Relaxed structures from a DFT study of O at the coincidence interface of Cu(111) with Al-terminated α-Al2O3(0001)

They can include metastable forms and reference structures, such as a clean host or a free molecule. Learned potentials proposed many of the starting structures, and made any amorphous part.

A periodic cell (Al32Cu95O49), relaxed in r2SCAN with the first 29 atoms held:
176
Lattice="8.8491 2.1896 0 -6.3208 6.5688 0 0 0 25.072" pbc="T T T"
O 0.329 1.472 20.946
O -5.209 5.547 20.946
O 1.09 8.306 20.946
O -2.054 2.278 20.986
O 4.766 2.576 20.965
O 2.378 3.343 20.965
O -0.176 3.919 20.971
O -2.837 4.761 20.971
O 4.236 5.027 20.965
O 1.584 5.838 20.986
O -0.777 6.645 20.971
O -3.319 7.209 20.986
Al 1.89 1.812 21.514
Al 6.335 2.918 21.514
Al -1.263 5.108 21.515
Al 3.155 6.215 21.514
Cu -2.489 2.88 23.58
Cu 0.013 2.957 23.582
Cu -3.765 5.079 23.582
Cu 1.279 5.161 23.58
Cu -2.58 7.284 23.58
Cu -0.038 7.289 23.582
Cu 2.517 2.939 23.73
Cu 5.046 2.898 23.73
Cu 3.817 5.109 23.73
Cu 1.235 0.764 23.788
Cu 7.571 2.875 23.788
Cu 2.574 7.307 23.788
Cu -1.263 5.108 23.91
Cu -1.249 2.213 0.637
Cu 3.779 2.179 0.649
Cu 2.531 4.394 0.649
Cu 5.072 4.367 0.649
Cu -3.774 6.541 0.637
Cu 1.236 6.565 0.638
Cu 1.249 2.207 0.674
Cu 6.314 2.163 0.675
Cu -2.556 4.339 0.676
Cu 0.048 4.37 0.676
Cu -6.32 6.567 0.721
Cu -1.279 6.61 0.676
Cu 3.819 6.572 0.675
Cu 2.523 1.445 2.695
Cu 0.002 1.461 2.723
Cu 5.048 1.463 2.723
Cu -1.26 3.648 2.708
Cu 1.277 3.644 2.723
Cu 3.792 3.642 2.695
Cu 6.329 3.641 2.695
Cu -5.051 5.826 2.722
Cu -2.525 5.825 2.707
Cu -0.008 5.832 2.709
Cu 2.525 5.84 2.696
Cu 5.051 5.82 2.722
Cu 1.256 8.019 2.722
Cu 1.266 0.718 4.767
Cu -2.527 2.911 4.761
Cu -0.002 2.917 4.765
Cu 2.531 2.913 4.759
Cu 5.051 2.917 4.758
Cu 7.584 2.919 4.766
Cu -3.792 5.099 4.766
Cu -1.266 5.102 4.779
Cu 1.26 5.106 4.761
Cu 3.787 5.096 4.758
Cu -2.534 7.288 4.761
Cu -0.007 7.29 4.766
Cu 2.519 7.29 4.767
Cu -1.268 2.189 6.835
Cu 1.265 2.176 6.802
Cu 3.777 2.179 6.812
Cu 6.315 2.188 6.801
Cu -2.538 4.372 6.825
Cu -0.005 4.364 6.826
Cu 2.527 4.379 6.814
Cu 5.058 4.362 6.812
Cu -3.791 6.553 6.835
Cu -1.266 6.562 6.825
Cu 1.25 6.556 6.835
Cu 3.78 6.556 6.8
Cu 2.523 8.748 6.81
Cu 5.033 1.47 8.833
Cu 1.289 3.64 8.834
Cu 3.787 3.636 8.849
Cu 5.038 5.799 8.833
Cu 0.014 1.439 8.851
Cu 2.527 1.438 8.902
Cu 6.321 3.645 8.903
Cu -1.306 3.659 8.899
Cu -5.079 5.811 8.853
Cu -2.496 5.844 8.9
Cu -0.008 5.782 8.899
Cu 2.511 5.828 8.902
Cu 1.253 8.036 8.853
Cu 0.059 2.96 10.768
Cu -3.782 5.013 10.773
Cu -0.085 7.31 10.771
Cu 1.389 0.716 10.938
Cu 2.529 2.924 10.929
Cu 5.034 2.9 10.926
Cu 7.515 3.019 10.939
Cu 3.799 5.083 10.924
Cu 2.458 7.175 10.942
Cu -2.562 2.936 11.065
Cu 1.245 5.057 11.065
Cu -2.493 7.294 11.062
Cu -1.271 5.093 11.188
O 2.525 8.749 12.07
Cu -0.865 2.659 12.833
Cu 3.792 3.645 12.842
Cu -3.584 5.979 12.833
Cu 0.662 6.678 12.833
Al 4.444 1.101 13.663
Al 1.263 4.357 13.664
Al 5.673 5.483 13.664
Al 2.529 8.756 13.811
O 3.37 2.276 14.342
O 0.751 2.84 14.291
O 5.191 3.965 14.342
O -4.234 4.496 14.291
O 2.819 4.699 14.342
O -0.307 7.985 14.291
O -1.085 1.207 14.37
O -1.65 3.628 14.419
O 0.211 5.512 14.418
O -2.351 6.181 14.418
O -4.73 6.902 14.369
O 2.026 7.212 14.371
Al 1.894 1.836 15.288
Al 6.312 2.908 15.288
Al -1.263 5.107 15.348
Al 3.174 6.198 15.289
Al -0.647 2.551 15.638
Al 3.793 3.647 15.63
Al -3.785 5.852 15.638
Al 0.643 6.919 15.638
O 0.519 1.484 16.54
O 7.303 1.894 16.54
O 4.944 2.569 16.536
O 2.284 3.19 16.536
O 4.152 5.183 16.537
O 3.557 7.564 16.54
O 2.88 0.815 16.563
O -0.286 4.074 16.574
O 6.703 4.273 16.563
O -2.646 4.778 16.574
O 1.797 5.855 16.564
O -0.857 6.47 16.574
Al -3.161 3.284 17.47
Al 1.265 4.376 17.47
Al -6.32 6.567 17.458
Al -1.894 7.663 17.47
Al 1.901 1.823 17.904
Al 6.321 2.921 17.904
Al -1.263 5.108 17.93
Al 3.159 6.2 17.904
O -0.975 1.038 18.758
O 3.451 2.132 18.769
O 0.857 3.014 18.763
O -1.778 3.61 18.779
O 5.277 4.11 18.769
O -4.137 4.319 18.764
O 2.652 4.702 18.769
O 0.292 5.411 18.779
O -2.303 6.303 18.779
O -4.932 6.893 18.759
O 2.118 7.393 18.759
O -0.509 7.991 18.763
Al -0.634 2.553 19.802
Al 3.793 3.648 19.81
Al -3.791 5.84 19.802
Al 0.635 6.931 19.802
Al 4.432 1.101 20.041
Al 1.267 4.369 20.041
Al 5.681 5.476 20.041
Al -6.32 6.568 20.024

A periodic cell (Al32Cu94O49), relaxed in r2SCAN with the first 29 atoms held:
175
Lattice="8.8491 2.1896 0 -6.3208 6.5688 0 0 0 25.072" pbc="T T T"
O 0.329 1.472 20.946
O -5.209 5.547 20.946
O 1.09 8.306 20.946
O -2.054 2.278 20.986
O 4.766 2.576 20.965
O 2.378 3.343 20.965
O -0.176 3.919 20.971
O -2.837 4.761 20.971
O 4.236 5.027 20.965
O 1.584 5.838 20.986
O -0.777 6.645 20.971
O -3.319 7.209 20.986
Al 1.89 1.812 21.514
Al 6.335 2.918 21.514
Al -1.263 5.108 21.515
Al 3.155 6.215 21.514
Cu -2.489 2.88 23.58
Cu 0.013 2.957 23.582
Cu -3.765 5.079 23.582
Cu 1.279 5.161 23.58
Cu -2.58 7.284 23.58
Cu -0.038 7.289 23.582
Cu 2.517 2.939 23.73
Cu 5.046 2.898 23.73
Cu 3.817 5.109 23.73
Cu 1.235 0.764 23.788
Cu 7.571 2.875 23.788
Cu 2.574 7.307 23.788
Cu -1.263 5.108 23.91
Cu -1.231 2.238 0.639
Cu -3.756 6.568 0.643
Cu 1.254 6.589 0.646
Cu 0.017 0.02 0.729
Cu 1.266 2.229 0.676
Cu 3.796 2.206 0.658
Cu 6.331 2.188 0.685
Cu -2.54 4.365 0.69
Cu 0.066 4.396 0.679
Cu 2.549 4.417 0.655
Cu 5.091 4.392 0.653
Cu -1.262 6.633 0.68
Cu 3.837 6.597 0.679
Cu 0.038 1.507 2.731
Cu 2.556 1.492 2.707
Cu 5.08 1.511 2.738
Cu -1.227 3.696 2.718
Cu 1.31 3.689 2.729
Cu 3.828 3.692 2.708
Cu 6.364 3.689 2.708
Cu -5.016 5.872 2.736
Cu -2.494 5.873 2.724
Cu 0.023 5.877 2.72
Cu 2.559 5.887 2.709
Cu 5.083 5.867 2.74
Cu 1.289 8.062 2.739
Cu 1.317 0.785 4.787
Cu -2.477 2.982 4.783
Cu 0.046 2.985 4.777
Cu 2.58 2.983 4.769
Cu 5.101 2.994 4.78
Cu 7.639 2.985 4.778
Cu -3.744 5.166 4.796
Cu -1.223 5.171 4.802
Cu 1.307 5.174 4.771
Cu 3.836 5.17 4.787
Cu -2.487 7.358 4.784
Cu 0.036 7.356 4.786
Cu 2.573 7.358 4.791
Cu 0.07 0.078 6.843
Cu 1.33 2.267 6.815
Cu 3.841 2.278 6.828
Cu 6.385 2.281 6.808
Cu 0.056 4.455 6.839
Cu 2.585 4.469 6.831
Cu 1.315 6.644 6.847
Cu -1.2 2.275 6.851
Cu -2.478 4.463 6.873
Cu 5.125 4.474 6.857
Cu -3.725 6.638 6.871
Cu -1.214 6.648 6.861
Cu 3.849 6.648 6.856
Cu 5.118 1.593 8.834
Cu 0.09 1.558 8.877
Cu 2.606 1.551 8.907
Cu 1.352 3.745 8.854
Cu -1.215 3.765 8.918
Cu 3.87 3.763 8.872
Cu 6.403 3.759 8.922
Cu -4.982 5.921 8.931
Cu 0.073 5.898 8.908
Cu 2.591 5.923 8.927
Cu 5.12 5.95 8.945
Cu 1.339 8.144 8.861
Cu -2.433 5.946 8.986
Cu 0.127 3.098 10.833
Cu 0.015 7.455 10.778
Cu 2.611 3.048 10.913
Cu 5.134 3.045 10.942
Cu 2.548 7.267 10.945
Cu 1.465 0.889 10.953
Cu 7.616 3.121 10.963
Cu -3.665 5.215 11.011
Cu 3.911 5.21 11.006
Cu -2.4 7.455 11.03
Cu -2.455 3.081 11.068
Cu 1.35 5.169 11.067
Cu -1.136 5.261 11.172
O 0.135 0.052 12.051
Cu -0.86 2.597 12.855
Cu 3.815 3.634 12.862
Cu 0.585 6.688 12.852
Al -3.202 3.345 13.696
Al 1.255 4.339 13.68
Al -1.96 7.583 13.697
Al -6.254 6.534 13.8
O -1.077 1.159 14.345
O 3.361 2.268 14.335
O 0.74 2.825 14.293
O 5.194 3.969 14.319
O -4.294 4.464 14.328
O 2.806 4.676 14.345
O -2.369 6.081 14.35
O 1.995 7.199 14.344
O -0.364 7.956 14.275
O -1.645 3.591 14.409
O 0.204 5.494 14.414
O -4.728 6.918 14.4
Al 1.886 1.816 15.298
Al 6.303 2.888 15.255
Al -1.285 5.093 15.333
Al 3.15 6.186 15.294
Al -3.8 5.83 15.535
Al -0.653 2.529 15.636
Al 3.788 3.637 15.631
Al 0.625 6.909 15.631
O 7.294 1.883 16.527
O 4.94 2.557 16.524
O 2.278 3.179 16.537
O 6.691 4.258 16.548
O 3.547 7.552 16.539
O 2.878 0.794 16.554
O 0.507 1.486 16.56
O -0.295 4.063 16.567
O -2.659 4.767 16.56
O 4.133 5.161 16.552
O 1.779 5.846 16.558
O -0.867 6.457 16.567
Al 2.527 8.744 17.444
Al 1.256 4.366 17.465
Al 5.68 5.469 17.454
Al -1.906 7.649 17.456
Al 1.897 1.81 17.896
Al 6.315 2.914 17.888
Al -1.274 5.1 17.913
Al 3.158 6.197 17.896
O -0.982 1.03 18.756
O 3.447 2.127 18.768
O 0.857 3.007 18.767
O -1.782 3.603 18.774
O 5.277 4.103 18.768
O -4.14 4.313 18.766
O 2.645 4.701 18.771
O 0.282 5.404 18.777
O -2.305 6.296 18.78
O -4.936 6.887 18.762
O 2.113 7.386 18.758
O -0.514 7.986 18.758
Al -0.635 2.549 19.791
Al 3.792 3.647 19.801
Al -3.793 5.837 19.793
Al 0.632 6.929 19.792
Al 4.431 1.099 20.032
Al 1.266 4.368 20.035
Al 5.68 5.474 20.032
Al 2.528 8.756 20.016

A periodic cell (Al32Cu95O49), relaxed in r2SCAN with the first 29 atoms held:
176
Lattice="8.8491 2.1896 0 -6.3208 6.5688 0 0 0 25.072" pbc="T T T"
O 0.329 1.472 20.946
O -5.209 5.547 20.946
O 1.09 8.306 20.946
O -2.054 2.278 20.986
O 4.766 2.576 20.965
O 2.378 3.343 20.965
O -0.176 3.919 20.971
O -2.837 4.761 20.971
O 4.236 5.027 20.965
O 1.584 5.838 20.986
O -0.777 6.645 20.971
O -3.319 7.209 20.986
Al 1.89 1.812 21.514
Al 6.335 2.918 21.514
Al -1.263 5.108 21.515
Al 3.155 6.215 21.514
Cu -2.489 2.88 23.58
Cu 0.013 2.957 23.582
Cu -3.765 5.079 23.582
Cu 1.279 5.161 23.58
Cu -2.58 7.284 23.58
Cu -0.038 7.289 23.582
Cu 2.517 2.939 23.73
Cu 5.046 2.898 23.73
Cu 3.817 5.109 23.73
Cu 1.235 0.764 23.788
Cu 7.571 2.875 23.788
Cu 2.574 7.307 23.788
Cu -1.263 5.108 23.91
Cu -1.221 2.204 0.641
Cu -3.749 6.533 0.635
Cu 1.263 6.555 0.64
Cu 1.275 2.196 0.681
Cu 3.802 2.17 0.653
Cu 6.339 2.155 0.679
Cu -2.532 4.327 0.678
Cu 0.073 4.362 0.671
Cu 2.56 4.385 0.656
Cu 5.097 4.356 0.651
Cu -6.296 6.558 0.722
Cu -1.252 6.603 0.679
Cu 3.844 6.565 0.675
Cu 0.05 1.441 2.733
Cu 2.569 1.427 2.701
Cu 5.099 1.448 2.729
Cu -1.212 3.631 2.708
Cu 1.324 3.627 2.723
Cu 3.843 3.624 2.706
Cu 6.379 3.624 2.704
Cu -5.001 5.813 2.724
Cu -2.476 5.808 2.703
Cu 0.044 5.817 2.707
Cu 2.576 5.825 2.702
Cu 5.1 5.803 2.726
Cu 1.308 8.002 2.727
Cu 1.336 0.692 4.785
Cu -2.454 2.887 4.77
Cu 0.064 2.889 4.768
Cu 2.596 2.885 4.765
Cu 5.129 2.891 4.776
Cu 7.657 2.889 4.784
Cu -3.717 5.079 4.767
Cu -1.192 5.081 4.77
Cu 1.335 5.083 4.761
Cu 3.862 5.074 4.766
Cu -2.465 7.266 4.761
Cu 0.07 7.269 4.767
Cu 2.6 7.271 4.777
Cu 1.343 2.145 6.816
Cu 6.415 2.145 6.833
Cu 3.862 2.153 6.815
Cu -2.431 4.347 6.82
Cu 0.088 4.332 6.811
Cu 2.624 4.348 6.815
Cu 5.158 4.33 6.83
Cu -6.228 6.524 6.85
Cu -3.694 6.527 6.846
Cu -1.175 6.538 6.81
Cu 1.357 6.529 6.826
Cu 3.893 6.53 6.812
Cu -1.179 2.146 6.854
Cu 5.112 1.436 8.837
Cu 1.392 3.615 8.839
Cu 0.102 5.767 8.838
Cu 5.197 5.768 8.842
Cu 0.106 1.379 8.905
Cu 2.607 1.403 8.9
Cu -1.17 3.604 8.896
Cu 3.91 3.612 8.866
Cu 6.444 3.561 8.946
Cu -4.934 5.781 8.893
Cu -2.372 5.807 8.908
Cu 2.679 5.825 8.882
Cu 1.39 7.972 8.897
Cu 0.002 7.287 10.744
Cu 0.195 2.792 10.806
Cu -3.612 4.97 10.826
Cu 2.684 2.862 10.875
Cu 3.98 5.064 10.931
Cu 1.505 5.221 10.863
Cu 1.388 0.646 11.018
Cu -2.426 2.82 11.005
Cu 5.152 2.833 11.005
Cu 7.71 2.801 11.12
Cu -1.146 5.063 11.057
Cu -2.444 7.237 11.081
Cu 2.707 7.302 11.083
O 0.459 4.233 12.115
Cu -0.891 2.397 12.831
Cu 3.803 3.635 12.845
Cu -3.804 6.032 12.844
Cu 0.881 7.063 12.812
Al 5.663 5.492 13.645
Al 0.002 0.03 13.664
Al 4.435 1.106 13.661
Al 1.142 4.352 13.751
O 3.355 2.277 14.348
O -1.627 3.627 14.336
O -4.25 4.489 14.299
O 2.768 4.708 14.289
O -0.334 8.02 14.316
O -1.075 1.169 14.397
O 0.741 2.826 14.406
O 5.18 3.988 14.359
O 0.181 5.619 14.392
O -2.398 6.171 14.356
O -4.778 6.914 14.373
O 2.048 7.283 14.385
Al 1.89 1.832 15.321
Al 6.296 2.924 15.307
Al -1.278 5.121 15.301
Al 3.153 6.193 15.276
Al -0.636 2.552 15.648
Al 3.777 3.65 15.622
Al -3.805 5.841 15.632
Al 0.616 6.94 15.636
O 4.93 2.583 16.547
O -2.653 4.769 16.542
O 4.134 5.184 16.528
O 1.78 5.86 16.545
O 3.547 7.56 16.545
O 2.871 0.805 16.557
O 0.515 1.483 16.577
O 7.286 1.9 16.558
O 2.288 3.193 16.557
O -0.297 4.093 16.558
O 6.703 4.284 16.556
O -0.886 6.479 16.562
Al 4.414 1.1 17.47
Al 1.256 4.382 17.467
Al 5.679 5.476 17.461
Al 2.52 8.753 17.461
Al 1.887 1.823 17.917
Al 6.315 2.921 17.911
Al -1.27 5.113 17.91
Al 3.154 6.202 17.898
O -0.982 1.038 18.766
O 3.444 2.131 18.773
O 0.849 3.02 18.766
O -1.782 3.614 18.77
O 5.272 4.113 18.767
O -4.14 4.32 18.757
O 2.646 4.707 18.768
O 0.285 5.415 18.772
O -2.31 6.302 18.773
O -4.936 6.891 18.766
O 2.113 7.391 18.759
O -0.517 7.991 18.766
Al -0.637 2.555 19.801
Al 3.791 3.65 19.81
Al -3.792 5.84 19.801
Al 0.632 6.931 19.801
Al 0 0 20.025
Al 4.431 1.1 20.041
Al 1.265 4.371 20.04
Al 5.68 5.477 20.037

A periodic cell (Al32Cu94O49), relaxed in r2SCAN with the first 29 atoms held:
175
Lattice="8.8491 2.1896 0 -6.3208 6.5688 0 0 0 25.072" pbc="T T T"
O 0.329 1.472 20.946
O -5.209 5.547 20.946
O 1.09 8.306 20.946
O -2.054 2.278 20.986
O 4.766 2.576 20.965
O 2.378 3.343 20.965
O -0.176 3.919 20.971
O -2.837 4.761 20.971
O 4.236 5.027 20.965
O 1.584 5.838 20.986
O -0.777 6.645 20.971
O -3.319 7.209 20.986
Al 1.89 1.812 21.514
Al 6.335 2.918 21.514
Al -1.263 5.108 21.515
Al 3.155 6.215 21.514
Cu -2.489 2.88 23.58
Cu 0.013 2.957 23.582
Cu -3.765 5.079 23.582
Cu 1.279 5.161 23.58
Cu -2.58 7.284 23.58
Cu -0.038 7.289 23.582
Cu 2.517 2.939 23.73
Cu 5.046 2.898 23.73
Cu 3.817 5.109 23.73
Cu 1.235 0.764 23.788
Cu 7.571 2.875 23.788
Cu 2.574 7.307 23.788
Cu -1.263 5.108 23.91
Cu -1.248 2.229 0.642
Cu -3.772 6.558 0.642
Cu 1.238 6.581 0.643
Cu 0.002 0.013 0.727
Cu 1.248 2.22 0.68
Cu 3.778 2.198 0.658
Cu 6.317 2.181 0.682
Cu -2.557 4.354 0.68
Cu 0.05 4.386 0.682
Cu 2.534 4.41 0.656
Cu 5.072 4.379 0.657
Cu -1.277 6.628 0.676
Cu 3.819 6.589 0.679
Cu 0 1.489 2.739
Cu 2.523 1.476 2.708
Cu 5.051 1.495 2.731
Cu -1.259 3.679 2.717
Cu 1.279 3.672 2.732
Cu 3.794 3.672 2.72
Cu 6.331 3.67 2.711
Cu -5.046 5.86 2.734
Cu -2.522 5.856 2.71
Cu -0.003 5.864 2.716
Cu 2.53 5.871 2.708
Cu 5.053 5.851 2.733
Cu 1.261 8.05 2.736
Cu 1.262 0.768 4.793
Cu -2.524 2.953 4.776
Cu -0.003 2.96 4.783
Cu 2.525 2.955 4.786
Cu 5.058 2.958 4.789
Cu 7.583 2.959 4.798
Cu -3.785 5.149 4.777
Cu 3.794 5.145 4.785
Cu -1.263 5.151 4.784
Cu 1.27 5.152 4.772
Cu -2.535 7.337 4.768
Cu 0.001 7.338 4.778
Cu 2.531 7.34 4.785
Cu 1.25 2.238 6.848
Cu 3.772 2.242 6.838
Cu -2.526 4.425 6.83
Cu 0.001 4.431 6.825
Cu 2.541 4.438 6.841
Cu 5.065 4.411 6.85
Cu -3.795 6.628 6.848
Cu -1.27 6.633 6.823
Cu 1.269 6.62 6.841
Cu 3.802 6.627 6.828
Cu -0.007 0.05 6.861
Cu -1.269 2.238 6.866
Cu 6.32 2.232 6.856
Cu 0.004 1.509 8.942
Cu 2.504 1.521 8.944
Cu 5.005 1.544 8.875
Cu -1.272 3.717 8.906
Cu 1.286 3.736 8.861
Cu 3.792 3.709 8.919
Cu -5.065 5.906 8.902
Cu -2.519 5.908 8.871
Cu -0.025 5.903 8.858
Cu 2.56 5.932 8.901
Cu 5.074 5.858 8.86
Cu 1.273 8.088 8.926
Cu 6.339 3.678 8.952
Cu -3.778 5.078 10.808
Cu -0.112 7.442 10.828
Cu 0.043 3.033 10.856
Cu 1.237 5.394 10.883
Cu 2.619 2.928 10.985
Cu 5.065 2.993 11.01
Cu -1.309 5.207 10.988
Cu 3.847 5.181 10.956
Cu 1.266 0.743 11.073
Cu -2.513 2.966 11.05
Cu 7.614 2.967 11.084
Cu -2.546 7.342 11.057
Cu 2.552 7.422 11.095
O 1.376 3.908 12.063
Cu -0.931 2.42 12.869
Cu -3.778 6.082 12.854
Cu 0.815 6.926 12.851
Al 0.005 0.003 13.675
Al 4.415 1.181 13.699
Al 5.598 5.423 13.695
Al 1.342 4.268 13.784
O 3.299 2.278 14.348
O -1.659 3.602 14.322
O 5.214 3.905 14.339
O -4.234 4.504 14.299
O 0.227 5.524 14.293
O -2.37 6.185 14.323
O -0.319 7.974 14.319
O -1.066 1.146 14.388
O 0.712 2.81 14.417
O 2.857 4.748 14.369
O -4.78 6.897 14.383
O 2.05 7.258 14.375
Al -1.254 5.101 15.247
Al 1.892 1.823 15.328
Al 6.304 2.901 15.307
Al 3.176 6.197 15.303
Al 3.79 3.647 15.527
Al -3.785 5.835 15.629
Al 0.635 6.917 15.623
Al -0.633 2.537 15.656
O 4.935 2.572 16.538
O -0.285 4.09 16.54
O -2.633 4.758 16.524
O 4.154 5.174 16.542
O -0.874 6.462 16.525
O 3.561 7.557 16.55
O 2.876 0.787 16.565
O 0.519 1.472 16.584
O 7.297 1.883 16.552
O 2.299 3.184 16.557
O 6.718 4.269 16.565
O 1.783 5.865 16.56
Al -1.895 7.662 17.45
Al 1.271 4.371 17.455
Al 5.687 5.467 17.452
Al 2.526 8.743 17.462
Al 1.898 1.821 17.91
Al 6.315 2.916 17.901
Al -1.262 5.105 17.886
Al 3.166 6.19 17.898
O -0.982 1.03 18.768
O 3.451 2.125 18.775
O 0.853 3.015 18.766
O -1.776 3.611 18.765
O 5.28 4.108 18.774
O -4.131 4.318 18.76
O 2.65 4.703 18.774
O 0.287 5.41 18.767
O -2.299 6.295 18.764
O -4.931 6.891 18.771
O 2.123 7.385 18.764
O -0.512 7.982 18.759
Al -0.636 2.552 19.792
Al 3.793 3.647 19.803
Al -3.788 5.839 19.792
Al 0.634 6.928 19.791
Al 4.432 1.098 20.031
Al 1.265 4.37 20.032
Al 5.682 5.476 20.031
Al -6.319 6.567 20.022

A periodic cell (Al32Cu95O49), relaxed in r2SCAN with the first 29 atoms held:
176
Lattice="8.8491 2.1896 0 -6.3208 6.5688 0 0 0 25.072" pbc="T T T"
O 0.329 1.472 20.946
O -5.209 5.547 20.946
O 1.09 8.306 20.946
O -2.054 2.278 20.986
O 4.766 2.576 20.965
O 2.378 3.343 20.965
O -0.176 3.919 20.971
O -2.837 4.761 20.971
O 4.236 5.027 20.965
O 1.584 5.838 20.986
O -0.777 6.645 20.971
O -3.319 7.209 20.986
Al 1.89 1.812 21.514
Al 6.335 2.918 21.514
Al -1.263 5.108 21.515
Al 3.155 6.215 21.514
Cu -2.489 2.88 23.58
Cu 0.013 2.957 23.582
Cu -3.765 5.079 23.582
Cu 1.279 5.161 23.58
Cu -2.58 7.284 23.58
Cu -0.038 7.289 23.582
Cu 2.517 2.939 23.73
Cu 5.046 2.898 23.73
Cu 3.817 5.109 23.73
Cu 1.235 0.764 23.788
Cu 7.571 2.875 23.788
Cu 2.574 7.307 23.788
Cu -1.263 5.108 23.91
Cu -1.261 2.203 0.637
Cu -3.787 6.529 0.637
Cu 1.226 6.553 0.637
Cu 1.237 2.194 0.676
Cu 3.766 2.169 0.65
Cu 6.306 2.151 0.674
Cu -2.569 4.328 0.669
Cu 0.04 4.357 0.673
Cu 2.524 4.383 0.652
Cu 5.061 4.353 0.653
Cu -1.292 6.6 0.677
Cu 3.806 6.56 0.677
Cu 2.52 8.745 0.721
Cu -0.024 1.438 2.725
Cu 2.499 1.423 2.697
Cu 5.027 1.44 2.721
Cu -1.281 3.627 2.699
Cu 1.256 3.621 2.722
Cu 3.772 3.619 2.706
Cu 6.311 3.614 2.699
Cu -5.074 5.805 2.724
Cu -2.548 5.803 2.703
Cu -0.028 5.809 2.704
Cu 2.505 5.818 2.699
Cu 5.03 5.797 2.721
Cu 1.239 7.994 2.726
Cu 1.227 0.688 4.771
Cu -2.556 2.872 4.75
Cu -0.038 2.883 4.761
Cu 2.497 2.88 4.766
Cu 5.026 2.877 4.766
Cu 7.554 2.876 4.781
Cu -3.825 5.067 4.76
Cu -1.299 5.068 4.763
Cu 1.233 5.074 4.761
Cu 3.758 5.067 4.768
Cu -2.568 7.257 4.758
Cu -0.035 7.255 4.763
Cu 2.494 7.256 4.779
Cu -1.316 2.129 6.832
Cu 1.208 2.138 6.806
Cu 3.733 2.137 6.814
Cu 6.28 2.127 6.824
Cu -2.58 4.317 6.796
Cu -0.047 4.327 6.807
Cu 2.49 4.342 6.824
Cu 5.021 4.308 6.811
Cu -3.842 6.517 6.824
Cu -1.309 6.513 6.804
Cu 1.217 6.517 6.837
Cu 3.752 6.52 6.821
Cu 2.486 8.698 6.843
Cu 4.971 1.391 8.836
Cu 1.229 3.613 8.834
Cu 5.008 5.728 8.829
Cu -2.566 5.752 8.832
Cu -0.057 1.379 8.878
Cu 2.428 1.405 8.886
Cu -1.346 3.58 8.85
Cu 3.738 3.574 8.866
Cu 6.274 3.559 8.928
Cu -0.052 5.744 8.877
Cu -5.113 5.774 8.901
Cu 2.481 5.806 8.906
Cu 1.215 7.974 8.912
Cu 0.001 2.898 10.774
Cu -3.841 4.912 10.799
Cu -0.092 7.214 10.809
Cu 2.431 2.902 10.932
Cu 4.978 2.877 10.937
Cu 3.747 5.054 10.893
Cu -2.76 7.103 10.861
Cu -1.326 4.959 10.962
Cu 2.492 7.262 11.048
Cu 1.144 0.661 11.065
Cu -2.581 2.817 11.064
Cu 7.567 2.86 11.059
Cu 1.226 5.052 11.054
O 4.837 1.266 12.079
Cu -0.847 2.421 12.83
Cu 3.73 3.735 12.839
Cu -3.917 5.98 12.821
Cu 0.918 6.749 12.838
Al 8.839 2.191 13.653
Al 1.263 4.348 13.664
Al 5.673 5.48 13.659
Al 4.504 1.117 13.789
O 3.358 2.288 14.341
O 0.754 2.839 14.304
O -1.618 3.613 14.345
O 5.197 3.961 14.344
O -4.233 4.476 14.322
O 0.21 5.55 14.341
O -2.391 6.149 14.327
O -1.063 1.168 14.38
O 2.8 4.71 14.382
O -4.782 6.906 14.365
O 2.065 7.258 14.385
O -0.275 7.989 14.438
Al 1.895 1.837 15.29
Al 6.322 2.925 15.328
Al -1.264 5.113 15.286
Al 3.176 6.204 15.312
Al -0.628 2.558 15.628
Al 3.792 3.65 15.634
Al -3.785 5.842 15.622
Al 0.643 6.947 15.657
O 2.887 0.809 16.54
O 0.527 1.491 16.547
O 2.287 3.19 16.548
O -0.276 4.092 16.538
O -2.637 4.769 16.542
O 7.312 1.907 16.587
O 4.943 2.589 16.565
O 6.719 4.288 16.555
O 4.15 5.183 16.552
O 1.792 5.868 16.562
O -0.87 6.466 16.555
O 3.567 7.567 16.553
Al 0.013 0.005 17.465
Al 4.427 1.096 17.469
Al -3.156 3.288 17.466
Al 1.265 4.382 17.466
Al 1.901 1.831 17.903
Al 6.328 2.92 17.921
Al -1.263 5.112 17.904
Al 3.164 6.204 17.914
O -0.97 1.044 18.769
O 3.451 2.131 18.77
O 0.854 3.02 18.761
O -1.773 3.615 18.768
O 5.283 4.114 18.774
O -4.13 4.322 18.764
O 2.652 4.705 18.771
O 0.29 5.414 18.769
O -2.304 6.302 18.769
O -4.927 6.899 18.76
O 2.124 7.394 18.768
O -0.511 7.987 18.768
Al -0.633 2.556 19.801
Al 3.794 3.649 19.811
Al -3.789 5.842 19.801
Al 0.636 6.93 19.802
Al 0.002 0.001 20.027
Al 4.433 1.099 20.04
Al 1.267 4.37 20.039
Al 5.682 5.477 20.04
